Relaxed structures from a DFT study of Cl on O's site in amorphous In-Zn oxide (In:Zn = 2:1)

They can include metastable forms and reference structures, such as a clean host or a free molecule. Learned potentials proposed many of the starting structures, and made any amorphous part.

A periodic cell (ClIn48O95Zn24, charge +1), relaxed in r2SCAN:
168
Lattice="13.0018 0 0 0 13.0018 0 0 0 13.0018" pbc="T T T"
O 7.524 10.117 0.044
O 3.911 4.06 0.092
O 6.813 13 0.076
O 6.764 5.205 0.172
In 8.837 4.74 0.376
O 4.664 7.357 0.409
Zn 2.613 2.786 0.68
Zn 12.556 3.933 0.657
O 7.796 2.9 0.961
In 5.664 3.364 1.055
O 2.204 6.201 1.062
O 4.211 1.656 1.252
Zn 0.304 6.704 1.25
O 9.839 12.149 1.312
In 2.925 8.255 1.383
O 10.869 3.216 1.482
Zn 5.991 6.336 1.517
Zn 10.157 10.258 1.602
O 12.189 10.597 1.679
O 0.074 0.83 1.788
In 10.781 1.163 1.752
O 4.676 9.564 1.819
In 7.805 12.248 1.812
Zn 4.541 11.463 1.958
O 12.716 5.172 2.145
O 9.079 5.178 2.429
O 7.071 7.635 2.457
O 1.006 8.143 2.514
O 10.407 8.606 2.543
O 3.053 12.404 2.625
O 8.74 1.044 2.722
O 2.272 3.155 2.692
O 5.005 4.843 2.684
In 2.954 5.237 2.745
Zn 12.618 12.238 2.848
O 6.186 2.517 2.995
O 6.078 12.128 3.016
In 8.263 3.102 3.086
In 3.395 1.39 3.213
Zn 0.598 2.073 3.222
In 11.086 4.549 3.238
O 3.617 7.374 3.218
In 12.337 9.163 3.198
In 9.012 7.166 3.253
In 5.404 8.479 3.429
O 11.365 0.536 3.784
O 8.581 11.212 3.78
Zn 6.136 0.888 3.932
O 0.305 10.927 4.072
In 9.437 0.015 4.425
O 9.958 3.171 4.401
O 12.695 3.332 4.412
In 2.28 11.71 4.396
O 1.656 0.844 4.467
In 1.939 7.921 4.469
O 2.987 9.765 4.51
In 5.474 3.768 4.584
O 10.409 6.013 4.686
O 7.494 3.986 4.847
O 2.332 5.715 4.783
O 4.578 1.732 4.948
Cl 5.962 6.543 5.043
O 8.871 8.313 4.969
O 12.814 8.371 5.101
In 6.644 11.338 5.052
Zn 9.492 10.078 5.211
O 7.389 0.356 5.318
O 5.816 9.354 5.293
In 0.875 4.525 5.626
In 11.379 2.265 5.703
O 4.589 11.884 5.681
Zn 11.353 7.179 5.932
O 10.995 11.057 5.903
In 9.141 4.586 5.978
In 12.981 10.358 6.112
O 9.858 0.935 6.269
In 3.967 9.945 6.345
In 7.446 8.242 6.411
O 4.801 4.337 6.49
In 3.886 6.207 6.505
O 2.788 7.996 6.499
O 7.956 10.496 6.5
O 1.608 11.719 6.461
Zn 4.536 0.595 6.605
In 1.448 0.864 6.574
O 1.711 2.983 6.626
O 12.96 6.035 6.747
O 10.946 3.929 6.962
O 8.04 6.109 7.067
O 12.421 0.993 7.204
In 7.922 1.191 7.194
In 10.862 12.453 7.446
O 8.025 3.284 7.623
O 10.551 7.772 7.582
O 0.241 9.275 7.83
O 6.025 0.5 7.922
O 3.082 1.085 7.945
In 1.158 7.408 7.858
In 6.406 4.903 7.989
O 2.57 5.524 8.053
In 2.963 3.378 8.236
O 5.213 6.843 8.235
O 4.683 10.17 8.291
O 8.93 12.583 8.331
In 12.059 5.017 8.421
O 7.753 8.617 8.444
Zn 8.06 10.809 8.376
In 9.024 6.884 8.837
Zn 12.49 1.922 9.046
O 5.03 3.562 9.014
O 11.445 11.181 8.987
Zn 5.431 11.86 9.034
In 11.545 8.9 9.067
O 0.366 3.63 9.197
O 10.325 5.287 9.545
O 2.376 8.097 9.47
In 5.804 1.766 9.636
In 8.982 3.635 9.585
O 12.696 6.85 9.565
In 6.067 8.777 9.608
Zn 3.245 9.812 9.617
O 10.649 2.098 9.712
O 7.611 5.357 9.737
In 3.642 6.431 9.665
Zn 9.446 0.587 9.881
O 6.898 10.883 9.944
O 7.826 1.836 9.991
O 0.472 0.596 10.125
In 2.61 0.669 10.051
O 2.3 11.391 10.123
In 0.181 11.474 10.057
O 2.772 2.828 10.31
O 4.692 0.125 10.363
O 10.054 8.041 10.375
O 12.881 9.445 10.686
O 4.518 9.083 10.939
Zn 1.077 4.024 11.011
O 4.843 5.579 11.03
In 1.069 7.668 11.116
Zn 4.354 3.674 11.172
O 2.083 5.818 11.159
In 11.161 6.311 11.334
Zn 6.692 5.994 11.381
O 7.021 7.951 11.386
O 8.924 12.845 11.531
Zn 11.047 2.724 11.616
O 9.204 3.418 11.749
Zn 7.441 11.568 11.705
O 5.727 2.279 11.836
O 12.057 4.447 11.807
In 8.906 8.582 12.124
O 2.547 0.361 12.233
In 7.865 1.726 12.201
O 0.299 11.663 12.245
In 2.472 11.181 12.278
Zn 10.437 12.109 12.433
In 4.741 0.443 12.591
In 0.441 0.77 12.644
O 11.312 0.973 12.575
Zn 3.542 5.905 12.598
O 12.553 7.487 12.639
O 10.414 10.07 12.555
O 0.947 2.847 12.749
O 9.554 6.598 12.673
O 1.85 9.212 12.785
In 5.595 9.186 12.783
In 12.532 9.698 12.796
O 4.449 11.343 12.93

A periodic cell (ClIn48O95Zn24, charge +1), relaxed in HSE06:
168
Lattice="13.0018 0 0 0 13.0018 0 0 0 13.0018" pbc="T T T"
O 6.806 0.004 0.081
O 3.914 4.046 0.107
O 6.748 5.202 0.16
In 8.805 4.762 0.359
O 4.662 7.361 0.404
Zn 2.601 2.792 0.704
Zn 12.55 3.929 0.666
O 7.773 2.912 0.954
In 5.65 3.353 1.076
O 2.221 6.199 1.089
O 4.21 1.646 1.271
Zn 0.319 6.706 1.255
O 9.809 12.134 1.32
In 2.934 8.252 1.386
O 10.896 3.187 1.518
Zn 5.988 6.328 1.51
Zn 10.157 10.238 1.579
In 10.8 1.151 1.746
O 12.188 10.564 1.657
O 0.101 0.815 1.787
O 4.69 9.558 1.814
In 7.804 12.33 1.83
Zn 4.544 11.46 1.976
O 12.694 5.184 2.143
O 9.103 5.178 2.402
O 7.083 7.601 2.471
O 1.025 8.144 2.522
O 10.415 8.607 2.567
O 8.757 1.077 2.714
O 2.267 3.154 2.707
O 4.993 4.838 2.7
O 3.077 12.403 2.69
In 2.956 5.238 2.763
Zn 12.601 12.205 2.813
O 6.212 2.533 3.005
O 6.095 12.148 3.016
In 8.279 3.127 3.071
In 3.379 1.393 3.229
In 11.09 4.541 3.241
O 3.628 7.398 3.226
In 12.351 9.148 3.185
Zn 0.579 2.054 3.253
In 9.029 7.16 3.258
In 5.43 8.469 3.409
O 11.356 0.494 3.731
O 8.582 11.255 3.805
Zn 6.132 0.903 3.946
O 0.285 10.909 4.061
In 9.445 0.052 4.415
O 9.959 3.179 4.411
In 2.229 11.717 4.411
O 1.658 0.856 4.491
O 12.692 3.331 4.458
In 1.953 7.925 4.475
In 5.499 3.781 4.579
O 2.942 9.788 4.569
O 10.406 6.009 4.676
O 7.51 4.043 4.807
O 2.328 5.714 4.772
O 4.58 1.746 4.937
O 8.871 8.317 4.962
In 6.665 11.357 5.049
Cl 5.953 6.57 5.067
O 12.826 8.36 5.085
O 5.835 9.369 5.248
Zn 9.484 10.096 5.202
O 7.403 0.378 5.321
In 0.903 4.521 5.637
O 4.64 11.877 5.714
In 11.354 2.326 5.765
Zn 11.375 7.163 5.93
O 11.005 11.038 5.928
In 9.127 4.613 5.969
In 12.974 10.336 6.106
O 9.877 0.936 6.255
In 4.017 9.938 6.324
In 7.458 8.25 6.397
O 4.828 4.349 6.47
In 3.902 6.202 6.524
O 2.803 7.971 6.497
O 7.946 10.493 6.5
O 1.536 11.752 6.451
Zn 4.548 0.6 6.605
In 1.428 0.878 6.587
O 1.716 2.989 6.654
O 12.98 6.014 6.759
O 10.904 3.975 6.985
O 8.037 6.106 7.069
O 12.406 1.027 7.211
In 7.936 1.194 7.188
In 10.886 12.456 7.432
O 8.026 3.27 7.621
O 10.568 7.743 7.59
O 0.242 9.236 7.805
O 6.045 0.506 7.926
O 3.074 1.073 7.937
In 1.176 7.395 7.853
In 6.409 4.896 7.988
O 2.582 5.502 8.052
In 2.993 3.362 8.232
O 5.201 6.804 8.248
O 4.679 10.157 8.278
O 8.962 12.605 8.318
In 12.045 5.039 8.434
O 7.738 8.595 8.423
Zn 8.072 10.835 8.362
In 9.024 6.881 8.828
O 5.04 3.534 8.988
O 11.485 11.177 8.958
Zn 5.423 11.858 9.028
Zn 12.48 1.925 9.071
In 11.563 8.883 9.056
O 0.317 3.646 9.22
O 2.381 8.072 9.475
In 5.804 1.755 9.634
In 8.979 3.639 9.588
O 10.316 5.296 9.56
O 12.7 6.851 9.567
In 6.084 8.799 9.606
Zn 3.244 9.796 9.604
O 10.633 2.109 9.73
O 7.611 5.339 9.72
In 3.631 6.405 9.663
Zn 9.423 0.603 9.887
O 6.909 10.893 9.919
In 2.608 0.667 10.05
O 7.813 1.856 10.009
O 0.483 0.584 10.108
O 2.299 11.376 10.126
In 0.188 11.474 10.058
O 2.77 2.821 10.287
O 4.682 0.128 10.355
O 10.058 8.042 10.357
O 12.886 9.443 10.676
O 4.545 9.12 10.931
Zn 1.059 4.03 11.013
O 4.819 5.552 11.024
In 1.062 7.665 11.11
Zn 4.337 3.652 11.185
O 2.076 5.826 11.171
In 11.155 6.312 11.34
O 7.02 7.924 11.341
Zn 6.668 5.98 11.354
O 8.909 12.862 11.54
Zn 11.026 2.73 11.632
Zn 7.438 11.569 11.706
O 5.706 2.258 11.832
O 9.185 3.425 11.76
O 12.037 4.457 11.828
In 8.895 8.571 12.082
O 2.54 0.358 12.222
In 7.84 1.741 12.201
O 0.306 11.659 12.237
In 2.472 11.176 12.267
Zn 10.409 12.108 12.444
O 10.407 10.058 12.543
In 4.726 0.445 12.597
O 11.323 0.964 12.589
Zn 3.538 5.891 12.605
O 12.559 7.492 12.632
In 0.447 0.763 12.655
O 0.942 2.838 12.747
O 9.541 6.605 12.652
O 1.864 9.212 12.788
In 5.589 9.172 12.77
In 12.528 9.696 12.772
O 7.509 10.064 12.975
O 4.423 11.365 12.951
